Relaxed structures from a DFT study of these cases:
- trichloro(cyclopentadienyl)hafnium adsorbed on amorphous Ta2O5 with 4.7 OH per nm²
- the reaction HfCpCl3 → Hf(C5H5)Cl2* + Cl* (HfCpCl3 = trichloro(cyclopentadienyl)hafnium) on amorphous Ta2O5 with 4.7 OH per nm²
- the reaction O-H* + HfCpCl3 → O-Hf(C5H5)Cl2* + HCl (HfCpCl3 = trichloro(cyclopentadienyl)hafnium) on amorphous Ta2O5 with 4.7 OH per nm²
- the reaction O-H* + HfCpCl3 → O-HfCl3* + CpH (HfCpCl3 = trichloro(cyclopentadienyl)hafnium) on amorphous Ta2O5 with 4.7 OH per nm²

They can include metastable forms and reference structures, such as a clean host or a free molecule. Learned potentials proposed many of the starting structures, and made any amorphous part.

A slab (C5Cl3H17HfO66Ta24), relaxed in r2SCAN+rVV10 with the first 49 atoms held:
116
Lattice="11.1278 0 0 -0.443 11.4116 0 0 0 32.5" pbc="T T F"
H 3.724 9.519 6
H 2.882 7.387 6.176
O 2.842 9.295 6.318
O 2.924 6.495 6.567
H 0.595 9.244 6.573
H 1.854 0.684 7.546
O 0.745 9.534 7.479
H 6.773 5.905 7.679
O 9.882 7.999 7.74
O 7.698 6.181 7.752
O 4.599 10.292 7.785
O 2.536 0.328 8.125
O 4.84 5.154 8.054
Ta 2.679 9.712 8.248
Ta 3.183 6.081 8.387
O 7.596 0.341 8.471
O 9.711 10.951 8.577
H 5.228 4.592 8.747
O 1.61 5.16 8.701
O 10.525 2.332 8.774
O 10.202 5.142 8.752
Ta 9.133 6.652 8.841
O 3.209 7.957 8.753
Ta 5.841 0.005 9.033
O 1.934 2.64 8.963
Ta 10.502 9.309 9.037
O 4.866 1.625 9.154
Ta 9.224 1.087 9.33
Ta 0.372 3.85 9.551
O 7.918 2.576 9.663
O 1.227 9.526 9.707
Ta 3.028 1.444 9.814
O 8.508 8.423 9.819
O 3.427 10.754 9.916
O -0.254 7.551 10.128
O 3.652 5.792 10.381
O 8.093 5.994 10.474
O 5.946 4.169 10.618
O 5.814 10.594 10.649
Ta 7.89 4.029 10.814
O 9.86 3.814 10.904
O 9.649 0.663 11.041
O 5.704 8.032 10.97
O 10.435 9.963 11.014
O 1.763 1.004 11.234
O 3.557 2.826 11.165
O 1.224 3.877 11.188
Ta 7.494 7.897 11.373
O 2.809 8.551 11.393
Ta 4.332 4.609 11.549
Ta 0.817 8.452 11.542
Ta 4.36 9.546 11.654
Ta 0.237 0.006 12.211
O 1.318 6.758 12.447
O -0.067 2.031 12.534
O 7.748 9.39 12.472
O 8.002 3.511 12.586
O 3.745 11.198 12.614
Ta 1.939 2.7 12.698
O 1.006 9.983 12.7
O 10.3 8.076 12.762
O 2.921 4.617 12.935
O 9.957 5.438 12.936
O 5.386 5.47 12.915
Ta 10.036 3.593 12.968
O 7.713 6.827 13.009
O 4.776 8.959 13.382
O 1.619 0.866 13.677
O 3.525 2.347 13.738
O 9.742 11.101 13.698
O 0.771 3.924 13.793
Ta 1.734 5.826 13.998
Ta 9.668 6.976 14.091
Ta 3.445 0.415 14.196
Ta 8.259 10.126 14.18
O 6.744 11.248 14.222
Ta 6.506 5.938 14.345
O 2.943 7.132 14.587
O 9.422 3.181 14.758
O 0.157 6.502 14.935
O 8.71 8.454 14.974
O 2.916 10.078 15.021
O 8.368 5.678 15.142
H 3.129 3.913 15.172
Ta 4.044 8.554 15.233
O 5.647 7.222 15.267
O 4.923 0.841 15.422
O 6.325 4.33 15.371
O 2.601 4.591 15.635
Ta 8.101 3.79 15.927
Ta 6.608 0.338 16.03
O 8.106 10.776 16.147
O 7.412 2.037 16.228
O 5.457 9.754 16.19
Cl 2.027 1.669 16.497
H 5.043 2.94 16.928
H 8.432 10.276 16.9
O 3.576 8.112 17.02
H 5.497 9.496 17.121
H 2.884 7.508 17.342
H 4.839 5.563 17.469
Hf 2.219 3.919 17.585
O 8.679 4.216 17.635
C 4.6 3.37 17.813
Cl 1.234 6.142 17.794
O 6.47 0.087 17.951
H 9.528 4.019 18.088
C 4.485 4.753 18.092
H 6.851 0.714 18.571
C 3.944 2.657 18.847
Cl 0.244 3.17 18.825
H 3.825 1.586 18.891
C 3.746 4.893 19.29
H 3.458 5.824 19.75
C 3.414 3.598 19.757
H 2.826 3.372 20.633

A slab (C5Cl3H17HfO66Ta24), relaxed in r2SCAN+rVV10 with the first 49 atoms held:
116
Lattice="11.1278 0 0 -0.443 11.4116 0 0 0 32.5" pbc="T T F"
H 3.724 9.519 6
H 2.882 7.387 6.176
O 2.842 9.295 6.318
O 2.924 6.495 6.567
H 0.595 9.244 6.573
H 1.854 0.684 7.546
O 0.745 9.534 7.479
H 6.773 5.905 7.679
O 9.882 7.999 7.74
O 7.698 6.181 7.752
O 4.599 10.292 7.785
O 2.536 0.328 8.125
O 4.84 5.154 8.054
Ta 2.679 9.712 8.248
Ta 3.183 6.081 8.387
O 7.596 0.341 8.471
O 9.711 10.951 8.577
H 5.228 4.592 8.747
O 1.61 5.16 8.701
O 10.525 2.332 8.774
O 10.202 5.142 8.752
Ta 9.133 6.652 8.841
O 3.209 7.957 8.753
Ta 5.841 0.005 9.033
O 1.934 2.64 8.963
Ta 10.502 9.309 9.037
O 4.866 1.625 9.154
Ta 9.224 1.087 9.33
Ta 0.372 3.85 9.551
O 7.918 2.576 9.663
O 1.227 9.526 9.707
Ta 3.028 1.444 9.814
O 8.508 8.423 9.819
O 3.427 10.754 9.916
O -0.254 7.551 10.128
O 3.652 5.792 10.381
O 8.093 5.994 10.474
O 5.946 4.169 10.618
O 5.814 10.594 10.649
Ta 7.89 4.029 10.814
O 9.86 3.814 10.904
O 9.649 0.663 11.041
O 5.704 8.032 10.97
O 10.435 9.963 11.014
O 1.763 1.004 11.234
O 3.557 2.826 11.165
O 1.224 3.877 11.188
Ta 7.494 7.897 11.373
O 2.809 8.551 11.393
Ta 0.812 8.449 11.538
Ta 4.328 4.615 11.555
Ta 4.383 9.508 11.621
Ta 0.227 0.009 12.213
O 1.265 6.752 12.4
O -0.054 2.04 12.547
O 7.72 9.401 12.463
O 3.75 11.178 12.518
O 8.005 3.517 12.589
Ta 1.951 2.71 12.712
O 10.25 8.085 12.73
O 1.008 9.999 12.704
O 5.378 5.538 12.865
Ta 10.028 3.594 12.982
O 2.93 4.584 12.973
O 9.98 5.433 12.987
O 7.72 6.827 12.994
O 4.834 8.991 13.363
O 3.55 2.248 13.67
O 9.712 11.108 13.688
O 1.587 0.873 13.762
O 0.786 3.918 13.839
Ta 1.687 5.833 13.984
Ta 3.424 0.323 14.082
Ta 9.643 7.017 14.092
Ta 8.208 10.161 14.165
O 6.713 11.314 14.19
Ta 6.496 5.947 14.319
O 3.032 7.099 14.345
O 9.402 3.176 14.761
O 0.166 6.655 14.899
O 8.667 8.487 14.959
O 2.853 10.011 14.985
O 8.339 5.676 15.145
O 6.273 4.291 15.235
Ta 4.011 8.516 15.153
O 5.635 7.211 15.256
O 4.795 0.765 15.411
Ta 8.004 3.766 15.879
O 2.291 5.111 15.883
H 3.249 5.264 15.942
Ta 6.513 0.327 15.998
H 3.028 2.375 16.016
H 0.356 2.659 15.987
O 5.446 9.735 16.093
O 8.038 10.79 16.136
O 7.317 2.027 16.198
C 2.366 2.278 16.864
C 0.965 2.467 16.858
O 3.584 7.98 16.914
H 8.318 10.233 16.868
H 5.533 9.425 17.004
H 3.826 7.206 17.448
O 8.465 4.169 17.632
Cl -0.098 5.707 17.746
O 6.392 0.064 17.91
H 9.253 4.703 17.887
Cl 4.375 5.039 17.887
Hf 1.965 4.442 17.954
C 2.784 2.118 18.208
C 0.519 2.433 18.202
H 3.803 1.988 18.541
H 10.631 2.577 18.537
H 6.851 0.599 18.561
C 1.642 2.212 19.033
H 1.633 2.166 20.11
Cl 2.048 5.134 20.229

A slab (C5Cl3H17HfO66Ta24), relaxed in r2SCAN+rVV10 with the first 49 atoms held:
116
Lattice="11.1278 0 0 -0.443 11.4116 0 0 0 32.5" pbc="T T F"
H 3.724 9.519 6
H 2.882 7.387 6.176
O 2.842 9.295 6.318
O 2.924 6.495 6.567
H 0.595 9.244 6.573
H 1.854 0.684 7.546
O 0.745 9.534 7.479
H 6.773 5.905 7.679
O 9.882 7.999 7.74
O 7.698 6.181 7.752
O 4.599 10.292 7.785
O 2.536 0.328 8.125
O 4.84 5.154 8.054
Ta 2.679 9.712 8.248
Ta 3.183 6.081 8.387
O 7.596 0.341 8.471
O 9.711 10.951 8.577
H 5.228 4.592 8.747
O 1.61 5.16 8.701
O 10.525 2.332 8.774
O 10.202 5.142 8.752
Ta 9.133 6.652 8.841
O 3.209 7.957 8.753
Ta 5.841 0.005 9.033
O 1.934 2.64 8.963
Ta 10.502 9.309 9.037
O 4.866 1.625 9.154
Ta 9.224 1.087 9.33
Ta 0.372 3.85 9.551
O 7.918 2.576 9.663
O 1.227 9.526 9.707
Ta 3.028 1.444 9.814
O 8.508 8.423 9.819
O 3.427 10.754 9.916
O -0.254 7.551 10.128
O 3.652 5.792 10.381
O 8.093 5.994 10.474
O 5.946 4.169 10.618
O 5.814 10.594 10.649
Ta 7.89 4.029 10.814
O 9.86 3.814 10.904
O 9.649 0.663 11.041
O 5.704 8.032 10.97
O 10.435 9.963 11.014
O 1.763 1.004 11.234
O 3.557 2.826 11.165
O 1.224 3.877 11.188
Ta 7.494 7.897 11.373
O 2.809 8.551 11.393
Ta 0.807 8.458 11.535
Ta 4.326 4.607 11.552
Ta 4.382 9.501 11.608
Ta 0.24 0.015 12.208
O 1.264 6.764 12.414
O 7.71 9.408 12.462
O 3.78 11.185 12.517
O -0.054 2.04 12.58
O 7.982 3.519 12.584
Ta 1.941 2.73 12.718
O 10.227 8.076 12.713
O 1.007 9.993 12.705
O 5.381 5.49 12.889
Ta 9.981 3.57 13.042
O 2.919 4.608 12.97
O 9.972 5.415 13.046
O 7.699 6.827 13.003
O 4.798 8.939 13.336
O 3.576 2.288 13.665
O 9.752 11.091 13.696
O 1.639 0.876 13.751
O 0.794 3.92 13.862
Ta 1.668 5.84 13.983
Ta 3.496 0.374 14.079
Ta 9.64 7.031 14.104
Ta 8.219 10.182 14.147
O 7.27 0.02 14.189
Ta 6.509 5.916 14.325
O 3.01 7.081 14.44
O 9.34 3.171 14.769
O 0.166 6.715 14.916
O 8.66 8.504 14.969
O 2.931 10.063 15.009
O 6.362 4.229 15.239
O 8.333 5.726 15.189
Ta 4.034 8.535 15.163
O 5.619 7.152 15.282
O 4.929 0.793 15.361
H 3.211 2.4 15.895
O 2.201 5.072 15.929
O 5.625 9.692 15.879
Ta 6.623 0.394 16.027
H 0.545 1.987 15.966
Ta 8.04 3.861 16.041
H 3.078 5.444 16.111
O 8.088 10.808 16.153
O 7.45 2.057 16.321
H 6.165 9.119 16.435
C 1.217 1.98 16.812
C 2.621 2.15 16.763
H 8.43 10.29 16.887
O 3.612 8.095 16.952
Cl 10.522 4.647 17.093
H 3.702 7.324 17.535
Hf 1.744 4.168 17.81
O 7.737 4.407 17.817
O 6.282 0.056 17.878
C 3.115 2.136 18.093
C 0.845 1.874 18.174
Cl 3.95 5.202 18.244
H 5.343 10.746 18.271
H 4.146 2.267 18.384
H 10.964 1.779 18.549
H 8.361 4.663 18.501
C 2.014 1.964 18.963
Cl 1.058 4.965 19.941
H 2.052 1.952 20.041

A slab (C5Cl3H17HfO66Ta24), relaxed in r2SCAN+rVV10 with the first 49 atoms held:
116
Lattice="11.1278 0 0 -0.443 11.4116 0 0 0 32.5" pbc="T T F"
H 3.724 9.519 6
H 2.882 7.387 6.176
O 2.842 9.295 6.318
O 2.924 6.495 6.567
H 0.595 9.244 6.573
H 1.854 0.684 7.546
O 0.745 9.534 7.479
H 6.773 5.905 7.679
O 9.882 7.999 7.74
O 7.698 6.181 7.752
O 4.599 10.292 7.785
O 2.536 0.328 8.125
O 4.84 5.154 8.054
Ta 2.679 9.712 8.248
Ta 3.183 6.081 8.387
O 7.596 0.341 8.471
O 9.711 10.951 8.577
H 5.228 4.592 8.747
O 1.61 5.16 8.701
O 10.525 2.332 8.774
O 10.202 5.142 8.752
Ta 9.133 6.652 8.841
O 3.209 7.957 8.753
Ta 5.841 0.005 9.033
O 1.934 2.64 8.963
Ta 10.502 9.309 9.037
O 4.866 1.625 9.154
Ta 9.224 1.087 9.33
Ta 0.372 3.85 9.551
O 7.918 2.576 9.663
O 1.227 9.526 9.707
Ta 3.028 1.444 9.814
O 8.508 8.423 9.819
O 3.427 10.754 9.916
O -0.254 7.551 10.128
O 3.652 5.792 10.381
O 8.093 5.994 10.474
O 5.946 4.169 10.618
O 5.814 10.594 10.649
Ta 7.89 4.029 10.814
O 9.86 3.814 10.904
O 9.649 0.663 11.041
O 5.704 8.032 10.97
O 10.435 9.963 11.014
O 1.763 1.004 11.234
O 3.557 2.826 11.165
O 1.224 3.877 11.188
Ta 7.494 7.897 11.373
O 2.809 8.551 11.393
Ta 0.819 8.453 11.539
Ta 4.332 4.61 11.55
Ta 4.361 9.54 11.655
Ta 0.243 0.005 12.21
O 1.311 6.757 12.442
O -0.062 2.031 12.541
O 7.745 9.399 12.468
O 8.004 3.512 12.587
O 3.75 11.195 12.623
Ta 1.942 2.703 12.7
O 1.008 9.982 12.703
O 10.292 8.081 12.759
O 2.92 4.617 12.934
O 9.953 5.442 12.947
O 5.386 5.463 12.921
Ta 10.038 3.597 12.968
O 7.705 6.832 13.013
O 4.756 8.926 13.365
O 1.637 0.869 13.677
O 3.542 2.353 13.738
O 9.757 11.098 13.703
O 0.773 3.926 13.792
Ta 1.733 5.833 13.996
Ta 9.662 6.99 14.092
Ta 3.466 0.433 14.202
Ta 8.253 10.147 14.165
O 6.799 11.32 14.228
Ta 6.506 5.929 14.351
O 2.961 7.122 14.566
O 9.429 3.189 14.76
O 0.158 6.523 14.931
O 8.689 8.465 14.973
O 8.368 5.69 15.147
O 2.957 10.094 15.055
H 3.139 3.927 15.174
Ta 4.042 8.554 15.244
O 5.645 7.195 15.302
O 4.971 0.829 15.413
O 6.343 4.32 15.375
O 2.598 4.594 15.637
Ta 8.124 3.804 15.942
O 5.583 9.681 16.034
Ta 6.644 0.366 16.065
O 8.106 10.78 16.167
O 7.448 2.053 16.277
Cl 2.108 1.648 16.504
H 6.217 9.097 16.467
H 8.557 10.402 16.926
H 5.076 2.95 16.984
O 3.539 8.108 17.015
H 2.843 7.508 17.339
H 4.84 5.587 17.441
Hf 2.233 3.924 17.589
O 8.728 4.262 17.632
C 4.616 3.404 17.847
Cl 1.201 6.126 17.798
O 6.35 0.109 17.935
H 9.559 4.026 18.099
C 4.489 4.792 18.085
H 5.48 10.784 18.376
Cl 0.266 3.118 18.797
C 3.957 2.717 18.896
H 3.85 1.647 18.972
C 3.74 4.962 19.274
H 3.443 5.904 19.705
C 3.413 3.678 19.775
H 2.82 3.473 20.653

A slab (C5Cl3H17HfO66Ta24), relaxed in r2SCAN+rVV10 with the first 49 atoms held:
116
Lattice="11.1278 0 0 -0.443 11.4116 0 0 0 32.5" pbc="T T F"
H 3.724 9.519 6
H 2.882 7.387 6.176
O 2.842 9.295 6.318
O 2.924 6.495 6.567
H 0.595 9.244 6.573
H 1.854 0.684 7.546
O 0.745 9.534 7.479
H 6.773 5.905 7.679
O 9.882 7.999 7.74
O 7.698 6.181 7.752
O 4.599 10.292 7.785
O 2.536 0.328 8.125
O 4.84 5.154 8.054
Ta 2.679 9.712 8.248
Ta 3.183 6.081 8.387
O 7.596 0.341 8.471
O 9.711 10.951 8.577
H 5.228 4.592 8.747
O 1.61 5.16 8.701
O 10.525 2.332 8.774
O 10.202 5.142 8.752
Ta 9.133 6.652 8.841
O 3.209 7.957 8.753
Ta 5.841 0.005 9.033
O 1.934 2.64 8.963
Ta 10.502 9.309 9.037
O 4.866 1.625 9.154
Ta 9.224 1.087 9.33
Ta 0.372 3.85 9.551
O 7.918 2.576 9.663
O 1.227 9.526 9.707
Ta 3.028 1.444 9.814
O 8.508 8.423 9.819
O 3.427 10.754 9.916
O -0.254 7.551 10.128
O 3.652 5.792 10.381
O 8.093 5.994 10.474
O 5.946 4.169 10.618
O 5.814 10.594 10.649
Ta 7.89 4.029 10.814
O 9.86 3.814 10.904
O 9.649 0.663 11.041
O 5.704 8.032 10.97
O 10.435 9.963 11.014
O 1.763 1.004 11.234
O 3.557 2.826 11.165
O 1.224 3.877 11.188
Ta 7.494 7.897 11.373
O 2.809 8.551 11.393
Ta 4.325 4.609 11.549
Ta 0.798 8.429 11.553
Ta 4.365 9.531 11.571
Ta -0.225 11.406 12.235
O 1.248 6.762 12.422
O 7.705 9.387 12.487
O 3.766 11.177 12.522
O -0.04 2.034 12.563
O 8.006 3.522 12.594
Ta 1.957 2.707 12.715
O 10.229 8.08 12.729
O 0.988 9.986 12.72
O 5.385 5.503 12.865
Ta 10.03 3.584 12.998
O 2.925 4.587 12.955
O 10 5.419 12.991
O 7.725 6.802 12.977
O 4.862 9.01 13.323
O 3.58 2.258 13.663
O 9.668 11.111 13.692
O 1.619 0.867 13.777
O 0.809 3.908 13.866
Ta 1.719 5.811 14.017
Ta 3.467 0.357 14.097
Ta 9.651 7.001 14.097
Ta 8.173 10.14 14.198
Ta 6.516 5.927 14.297
O 3.044 7.15 14.26
O 6.651 11.223 14.287
O 9.405 3.172 14.767
O 0.149 6.629 14.937
O 2.884 9.997 14.942
Ta 4.059 8.535 15.018
O 8.666 8.462 14.969
O 8.34 5.657 15.133
O 5.69 7.257 15.161
O 6.275 4.279 15.268
O 4.782 0.737 15.491
O 2.401 5.301 15.831
Ta 7.984 3.736 15.883
Ta 6.486 0.285 16.145
O 7.348 1.985 16.18
O 5.343 9.633 16.204
O 7.946 10.686 16.219
H 1.99 4.575 16.309
H 3.13 6.746 16.611
H 5.915 9.039 16.735
O 3.51 7.641 16.797
H 8.297 10.187 16.963
O 8.492 4.232 17.618
O 6.309 0.18 17.992
H 8.232 5.025 18.1
Cl 6.21 7.457 18.246
H 1.326 6.481 18.323
Cl 2.436 10.014 18.308
H 3.619 5.081 18.458
Hf 3.881 8.177 18.83
H 5.636 11.045 18.769
C 2.057 6.531 19.117
C 3.265 5.795 19.187
C 2.008 7.398 20.233
C 3.96 6.206 20.348
Cl 5.056 9.72 20.329
H 1.232 8.115 20.444
H 4.932 5.859 20.659
C 3.184 7.196 20.994
H 3.459 7.731 21.888

A slab (H12O66Ta24), relaxed in r2SCAN+rVV10 with the first 49 atoms held:
102
Lattice="11.1278 0 0 -0.443 11.4116 0 0 0 32.5" pbc="T T F"
H 3.724 9.519 6
H 2.882 7.387 6.176
O 2.842 9.295 6.318
O 2.924 6.495 6.567
H 0.595 9.244 6.573
H 1.854 0.684 7.546
O 0.745 9.534 7.479
H 6.773 5.905 7.679
O 9.882 7.999 7.74
O 7.698 6.181 7.752
O 4.599 10.292 7.785
O 2.536 0.328 8.125
O 4.84 5.154 8.054
Ta 2.679 9.712 8.248
Ta 3.183 6.081 8.387
O 7.596 0.341 8.471
O 9.711 10.951 8.577
H 5.228 4.592 8.747
O 1.61 5.16 8.701
O 10.525 2.332 8.774
O 10.202 5.142 8.752
Ta 9.133 6.652 8.841
O 3.209 7.957 8.753
Ta 5.841 0.005 9.033
O 1.934 2.64 8.963
Ta 10.502 9.309 9.037
O 4.866 1.625 9.154
Ta 9.224 1.087 9.33
Ta 0.372 3.85 9.551
O 7.918 2.576 9.663
O 1.227 9.526 9.707
Ta 3.028 1.444 9.814
O 8.508 8.423 9.819
O 3.427 10.754 9.916
O -0.254 7.551 10.128
O 3.652 5.792 10.381
O 8.093 5.994 10.474
O 5.946 4.169 10.618
O 5.814 10.594 10.649
Ta 7.89 4.029 10.814
O 9.86 3.814 10.904
O 9.649 0.663 11.041
O 5.704 8.032 10.97
O 10.435 9.963 11.014
O 1.763 1.004 11.234
O 3.557 2.826 11.165
O 1.224 3.877 11.188
Ta 7.494 7.897 11.373
O 2.809 8.551 11.393
Ta 0.818 8.414 11.546
Ta 4.326 4.611 11.551
Ta 4.375 9.521 11.609
Ta -0.2 11.397 12.215
O 1.225 6.729 12.372
O 7.715 9.406 12.467
O 3.768 11.225 12.507
O -0.048 2.024 12.562
O 8.004 3.507 12.583
Ta 1.942 2.721 12.715
O 10.233 8.099 12.743
O 1.003 9.979 12.717
O 2.917 4.61 12.947
O 5.378 5.507 12.892
Ta 10.04 3.592 12.971
O 9.944 5.436 12.997
O 7.703 6.834 13.007
O 4.828 9.023 13.341
O 3.555 2.316 13.715
O 9.712 11.103 13.696
O 1.636 0.875 13.758
O 0.776 3.929 13.813
Ta 1.741 5.848 14.02
Ta 3.486 0.394 14.08
Ta 9.66 7.013 14.094
O 2.977 7.272 14.194
Ta 8.205 10.157 14.163
Ta 6.487 5.962 14.328
O 6.724 11.317 14.251
O 9.388 3.186 14.745
O 0.164 6.626 14.942
O 8.661 8.484 14.973
O 2.896 10.11 15.034
Ta 3.979 8.561 15.134
O 8.333 5.696 15.172
O 5.629 7.249 15.247
O 6.286 4.309 15.291
O 4.849 0.811 15.455
O 2.473 5.181 15.714
H 3.019 4.401 15.841
Ta 8.029 3.781 15.887
Ta 6.541 0.354 16.076
O 5.433 9.706 16.113
O 8.012 10.76 16.178
O 7.373 2.05 16.279
H 6.089 9.104 16.482
H 3.059 6.893 16.804
O 3.375 7.811 16.777
H 8.425 10.336 16.933
O 8.601 4.251 17.618
H 9.049 5.057 17.885
O 6.34 0.145 17.968
H 5.469 10.834 18.429

A slab (C5Cl2H16HfO66Ta24), relaxed in r2SCAN+rVV10 with the first 49 atoms held:
114
Lattice="11.1278 0 0 -0.443 11.4116 0 0 0 32.5" pbc="T T F"
H 3.724 9.519 6
H 2.882 7.387 6.176
O 2.842 9.295 6.318
O 2.924 6.495 6.567
H 0.595 9.244 6.573
H 1.854 0.684 7.546
O 0.745 9.534 7.479
H 6.773 5.905 7.679
O 9.882 7.999 7.74
O 7.698 6.181 7.752
O 4.599 10.292 7.785
O 2.536 0.328 8.125
O 4.84 5.154 8.054
Ta 2.679 9.712 8.248
Ta 3.183 6.081 8.387
O 7.596 0.341 8.471
O 9.711 10.951 8.577
H 5.228 4.592 8.747
O 1.61 5.16 8.701
O 10.525 2.332 8.774
O 10.202 5.142 8.752
Ta 9.133 6.652 8.841
O 3.209 7.957 8.753
Ta 5.841 0.005 9.033
O 1.934 2.64 8.963
Ta 10.502 9.309 9.037
O 4.866 1.625 9.154
Ta 9.224 1.087 9.33
Ta 0.372 3.85 9.551
O 7.918 2.576 9.663
O 1.227 9.526 9.707
Ta 3.028 1.444 9.814
O 8.508 8.423 9.819
O 3.427 10.754 9.916
O -0.254 7.551 10.128
O 3.652 5.792 10.381
O 8.093 5.994 10.474
O 5.946 4.169 10.618
O 5.814 10.594 10.649
Ta 7.89 4.029 10.814
O 9.86 3.814 10.904
O 9.649 0.663 11.041
O 5.704 8.032 10.97
O 10.435 9.963 11.014
O 1.763 1.004 11.234
O 3.557 2.826 11.165
O 1.224 3.877 11.188
Ta 7.494 7.897 11.373
O 2.809 8.551 11.393
Ta 4.318 4.606 11.554
Ta 0.807 8.423 11.566
Ta 4.357 9.533 11.568
Ta -0.212 11.399 12.225
O 1.326 6.813 12.531
O 7.675 9.397 12.487
O -0.055 2.023 12.565
O 8.003 3.529 12.592
O 3.767 11.169 12.558
Ta 1.942 2.711 12.719
O 10.245 8.065 12.73
O 1.013 9.976 12.706
O 5.388 5.486 12.887
Ta 10.031 3.595 12.976
O 2.922 4.625 12.971
O 9.963 5.429 12.996
O 7.706 6.83 13.016
O 4.822 8.938 13.292
O 1.637 0.861 13.727
O 3.568 2.299 13.682
O 9.726 11.004 13.669
O 0.774 3.925 13.812
Ta 3.487 0.397 14.124
Ta 1.747 5.814 14.113
Ta 9.65 7.021 14.115
O 7.388 0.219 14.159
Ta 8.158 10.172 14.184
Ta 6.522 5.881 14.321
O 2.983 7.199 14.64
O 9.408 3.154 14.777
O 0.139 6.581 14.969
O 8.719 8.497 14.999
O 3.01 10.06 15.015
Ta 4.18 8.565 15.082
O 8.36 5.674 15.156
O 6.355 4.231 15.27
O 5.624 7.088 15.322
O 4.972 0.806 15.353
O 6.1 9.624 15.426
O 2.282 4.926 15.797
Ta 8.104 3.78 15.943
Ta 6.682 0.399 15.974
O 8.222 10.943 16.141
H 6.457 9.107 16.16
O 7.387 2.076 16.457
Cl 2.033 1.645 16.736
H 8.53 10.425 16.889
H 5.265 3.051 17.045
H 4.85 5.715 17.101
O 4.158 8.64 17.06
Hf 2.379 3.92 17.392
H 3.381 9.062 17.443
O 8.629 4.33 17.639
O 5.779 11.067 17.67
C 4.751 3.598 17.818
C 4.527 4.997 17.84
H 5.323 10.219 17.784
H 9.525 4.456 18.003
Cl 0.421 4.552 18.619
C 4.129 3.033 18.962
C 3.728 5.285 18.969
H 4.112 1.982 19.208
H 3.357 6.261 19.246
C 3.494 4.072 19.668
H 2.897 3.966 20.561

A slab (H12O66Ta24), relaxed in r2SCAN+rVV10 with the first 49 atoms held:
102
Lattice="11.1278 0 0 -0.443 11.4116 0 0 0 32.5" pbc="T T F"
H 3.724 9.519 6
H 2.882 7.387 6.176
O 2.842 9.295 6.318
O 2.924 6.495 6.567
H 0.595 9.244 6.573
H 1.854 0.684 7.546
O 0.745 9.534 7.479
H 6.773 5.905 7.679
O 9.882 7.999 7.74
O 7.698 6.181 7.752
O 4.599 10.291 7.785
O 2.536 0.328 8.125
O 4.84 5.154 8.054
Ta 2.679 9.712 8.248
Ta 3.183 6.081 8.387
O 7.596 0.341 8.471
O 9.711 10.951 8.577
H 5.228 4.593 8.747
O 1.61 5.16 8.701
O 10.525 2.332 8.774
O 10.202 5.142 8.752
Ta 9.133 6.652 8.841
O 3.209 7.957 8.753
Ta 5.841 0.005 9.033
O 1.934 2.64 8.963
Ta 10.502 9.309 9.037
O 4.866 1.625 9.154
Ta 9.224 1.087 9.33
Ta 0.371 3.85 9.551
O 7.918 2.576 9.663
O 1.227 9.525 9.707
Ta 3.028 1.444 9.814
O 8.508 8.423 9.819
O 3.427 10.754 9.916
O -0.254 7.551 10.129
O 3.652 5.793 10.381
O 8.093 5.995 10.474
O 5.946 4.169 10.618
O 5.814 10.594 10.649
Ta 7.89 4.029 10.814
O 9.86 3.814 10.904
O 9.649 0.663 11.041
O 5.704 8.032 10.97
O 10.435 9.963 11.014
O 1.763 1.004 11.234
O 3.557 2.826 11.165
O 1.224 3.877 11.188
Ta 7.494 7.897 11.373
O 2.809 8.551 11.393
Ta 4.313 4.605 11.555
Ta 0.809 8.418 11.571
Ta 4.362 9.523 11.551
Ta -0.216 11.395 12.228
O 1.322 6.833 12.543
O 7.661 9.397 12.493
O 3.796 11.187 12.502
O -0.045 2.022 12.581
O 7.999 3.514 12.585
Ta 1.947 2.723 12.722
O 10.223 8.063 12.724
O 1.012 9.981 12.71
O 2.902 4.63 12.947
O 5.381 5.483 12.892
Ta 10.019 3.587 12.978
O 9.946 5.42 13.013
O 7.692 6.827 13.024
O 4.824 8.953 13.281
O 3.587 2.305 13.656
O 9.706 11.005 13.662
O 1.657 0.873 13.769
O 0.769 3.928 13.835
Ta 3.519 0.396 14.067
Ta 1.714 5.792 14.13
Ta 9.626 7.029 14.11
O 7.37 0.25 14.175
Ta 8.129 10.186 14.19
Ta 6.501 5.883 14.334
O 2.937 7.255 14.612
O 9.366 3.142 14.761
O 0.105 6.579 14.978
O 8.706 8.512 15.003
O 2.993 10.088 14.986
Ta 4.151 8.576 15.058
O 8.336 5.678 15.189
O 6.334 4.218 15.264
O 5.588 7.092 15.313
O 4.941 0.811 15.366
O 6.102 9.643 15.409
O 2.387 5.004 15.748
Ta 8.069 3.762 15.941
Ta 6.656 0.412 15.99
H 6.439 9.119 16.149
O 8.207 10.97 16.147
H 3.074 5.301 16.347
O 7.369 2.088 16.522
H 8.502 10.445 16.897
O 4.155 8.675 17.037
H 3.348 8.999 17.447
O 8.691 4.329 17.628
H 5.276 10.198 17.744
O 5.759 11.037 17.661
H 9.212 5.113 17.816
